Relaxed structures: Fm-3m Pb(111) on R-3m Bi2Te3(0001)

12 cells of Pb(111) on 7 of Bi2Te3(0001), with [11-2] along [41-50]; the film is strained by −4.4% and −4.4% in the plane and +4.8% along its normal. The learned potential PET-MAD placed the film on the substrate, for up to three pairs of terminations. DFT then relaxed up to 6 Å on each side of the interface, with the rest of the substrate held and the rest of the film rigid, and the same atoms of each slab alone.

The interface (Bi42Pb60Te63), relaxed in r2SCAN+rVV10:
165
Lattice="-2.1966 11.4138 0 -8.7864 -7.6092 0 0 0 57.6" pbc="T T F"
Te -8.779 -7.604 6.963
Te -6.583 -3.8 6.963
Te -8.779 0.005 6.963
Te -4.386 0.005 6.963
Te -6.583 3.81 6.963
Te -2.189 3.81 6.963
Te -4.386 7.614 6.963
Bi -8.78 -2.531 8.67
Bi -4.386 -2.531 8.67
Bi -6.583 1.273 8.67
Bi -2.19 1.273 8.67
Bi -8.78 5.078 8.67
Bi -4.386 5.078 8.67
Bi -2.19 8.882 8.67
Te -8.783 -5.069 10.734
Te -6.586 -1.264 10.734
Te -2.193 -1.264 10.734
Te -8.783 2.54 10.734
Te -4.39 2.54 10.734
Te -6.586 6.345 10.734
Te -2.193 6.345 10.734
Bi -6.59 -3.805 12.77
Bi -8.786 0 12.77
Bi -4.393 0 12.77
Bi 0 0 12.77
Bi -6.59 3.805 12.77
Bi -2.197 3.805 12.77
Bi -4.393 7.609 12.77
Te -8.786 -2.536 14.489
Te -4.393 -2.536 14.489
Te -6.59 1.268 14.489
Te -2.197 1.268 14.489
Te -8.786 5.073 14.489
Te -4.393 5.073 14.489
Te -2.197 8.877 14.489
Te -8.786 -5.073 17.502
Te -6.59 -1.268 17.502
Te -2.197 -1.268 17.502
Te -8.786 2.536 17.502
Te -4.393 2.536 17.502
Te -6.59 6.341 17.502
Te -2.197 6.341 17.502
Bi -6.59 -3.805 19.221
Bi -8.786 0 19.221
Bi -4.393 0 19.221
Bi 0 0 19.221
Bi -6.59 3.805 19.221
Bi -2.197 3.805 19.221
Bi -4.393 7.609 19.221
Te -8.786 -2.536 21.259
Te -4.393 -2.536 21.259
Te -6.59 1.268 21.259
Te -2.197 1.268 21.259
Te -8.786 5.073 21.259
Te -4.393 5.073 21.259
Te -2.197 8.877 21.259
Bi -8.786 -5.073 23.297
Bi -6.59 -1.268 23.297
Bi -2.197 -1.268 23.297
Bi -8.786 2.536 23.297
Bi -4.393 2.536 23.297
Bi -6.59 6.341 23.297
Bi -2.197 6.341 23.297
Te -6.59 -3.805 25.016
Te -8.786 0 25.016
Te -4.393 0 25.016
Te 0 0 25.016
Te -6.59 3.805 25.016
Te -2.197 3.805 25.016
Te -4.393 7.609 25.016
Te -8.786 -2.536 28.029
Te -4.393 -2.536 28.029
Te -6.59 1.268 28.029
Te -2.197 1.268 28.029
Te -8.786 5.073 28.029
Te -4.393 5.073 28.029
Te -2.197 8.877 28.029
Bi -8.786 -5.073 29.748
Bi -6.59 -1.268 29.748
Bi -2.197 -1.268 29.748
Bi -8.786 2.536 29.748
Bi -4.393 2.536 29.748
Bi -6.59 6.341 29.748
Bi -2.197 6.341 29.748
Te -8.78 -7.604 31.805
Te -6.591 -3.803 31.809
Te -8.782 0.005 31.812
Te -4.397 0.005 31.813
Te -6.591 3.808 31.816
Te -2.191 3.809 31.804
Te -4.393 7.612 31.806
Bi -8.782 -2.523 33.822
Bi -4.406 -2.545 33.811
Bi -6.59 1.269 33.819
Bi -2.204 1.27 33.815
Bi -8.775 5.066 33.826
Bi -4.372 5.075 33.811
Bi -2.198 8.899 33.808
Te -8.785 -5.072 35.547
Te -6.576 -1.269 35.582
Te -2.202 -1.269 35.569
Te -8.789 2.531 35.585
Te -4.386 2.542 35.574
Te -6.571 6.335 35.578
Te -2.19 6.357 35.571
Pb -4.433 -1.265 38.646
Pb -4.436 7.624 38.563
Pb -1.099 -0.631 38.75
Pb -9.921 0.645 38.672
Pb -5.533 4.451 38.715
Pb -5.547 -4.391 38.764
Pb -7.761 -1.9 38.828
Pb -6.618 1.266 38.785
Pb -3.323 1.874 38.809
Pb -8.804 3.839 38.835
Pb -2.263 5.053 38.75
Pb -8.824 -5.067 38.917
Pb -2.673 -1.895 41.511
Pb -5.933 6.36 41.541
Pb -2.662 7.01 41.509
Pb -5.949 -2.523 41.646
Pb -8.162 0.038 41.618
Pb -4.861 0.644 41.621
Pb -10.366 2.557 41.639
Pb -7.048 3.198 41.638
Pb -3.761 3.835 41.625
Pb -7.045 -5.687 41.732
Pb -9.26 -3.134 41.709
Pb -1.577 1.283 41.712
Pb -8.678 -6.906 44.581
Pb -7.58 -3.736 44.581
Pb -4.285 -3.102 44.581
Pb -9.777 -1.199 44.581
Pb -6.482 -0.565 44.581
Pb -3.187 0.069 44.581
Pb -8.678 1.971 44.581
Pb -5.383 2.605 44.581
Pb -2.089 3.239 44.581
Pb -7.58 5.142 44.581
Pb -4.285 5.776 44.581
Pb -3.187 8.946 44.581
Pb -9.048 -5.001 47.621
Pb -5.753 -4.366 47.621
Pb -7.95 -1.83 47.621
Pb -4.655 -1.196 47.621
Pb -1.36 -0.562 47.621
Pb -10.146 0.706 47.621
Pb -6.852 1.34 47.621
Pb -3.557 1.975 47.621
Pb -9.048 3.877 47.621
Pb -5.753 4.511 47.621
Pb -2.458 5.145 47.621
Pb -4.655 7.681 47.621
Pb -7.199 -5.625 50.548
Pb -9.395 -3.089 50.548
Pb -6.101 -2.455 50.548
Pb -2.806 -1.821 50.548
Pb -8.297 0.081 50.548
Pb -5.002 0.716 50.548
Pb -1.707 1.35 50.548
Pb -10.494 2.618 50.548
Pb -7.199 3.252 50.548
Pb -3.904 3.886 50.548
Pb -6.101 6.422 50.548
Pb -2.806 7.056 50.548

The strained slab of Fm-3m Pb(111) alone (Pb60), relaxed in r2SCAN+rVV10:
60
Lattice="-2.1966 11.4138 0 -8.7864 -7.6092 0 0 0 25.6" pbc="T T F"
Pb -8.789 -5.089 6.928
Pb -5.494 -4.455 6.928
Pb -7.69 -1.918 6.928
Pb -4.395 -1.284 6.928
Pb -1.101 -0.65 6.928
Pb -9.887 0.618 6.928
Pb -6.592 1.252 6.928
Pb -3.297 1.887 6.928
Pb -8.789 3.789 6.928
Pb -5.494 4.423 6.928
Pb -2.199 5.057 6.928
Pb -4.395 7.593 6.928
Pb -6.942 -5.729 9.77
Pb -9.138 -3.192 9.77
Pb -5.844 -2.558 9.77
Pb -2.549 -1.924 9.77
Pb -8.04 -0.022 9.77
Pb -4.745 0.612 9.77
Pb -1.45 1.247 9.77
Pb -10.237 2.515 9.77
Pb -6.942 3.149 9.77
Pb -3.647 3.783 9.77
Pb -5.844 6.319 9.77
Pb -2.549 6.953 9.77
Pb -8.476 -6.976 12.796
Pb -7.378 -3.805 12.796
Pb -4.083 -3.171 12.796
Pb -9.574 -1.269 12.796
Pb -6.279 -0.635 12.796
Pb -2.985 -0.001 12.796
Pb -8.476 1.902 12.796
Pb -5.181 2.536 12.796
Pb -1.886 3.17 12.796
Pb -7.378 5.072 12.796
Pb -4.083 5.706 12.796
Pb -2.985 8.877 12.796
Pb -8.846 -5.07 15.836
Pb -5.551 -4.436 15.836
Pb -7.748 -1.9 15.836
Pb -4.453 -1.266 15.836
Pb -1.158 -0.631 15.836
Pb -9.944 0.637 15.836
Pb -6.649 1.271 15.836
Pb -3.354 1.905 15.836
Pb -8.846 3.807 15.836
Pb -5.551 4.441 15.836
Pb -2.256 5.075 15.836
Pb -4.453 7.612 15.836
Pb -6.997 -5.695 18.763
Pb -9.193 -3.159 18.763
Pb -5.898 -2.525 18.763
Pb -2.603 -1.89 18.763
Pb -8.095 0.012 18.763
Pb -4.8 0.646 18.763
Pb -1.505 1.28 18.763
Pb -10.291 2.548 18.763
Pb -6.997 3.182 18.763
Pb -3.702 3.816 18.763
Pb -5.898 6.353 18.763
Pb -2.603 6.987 18.763
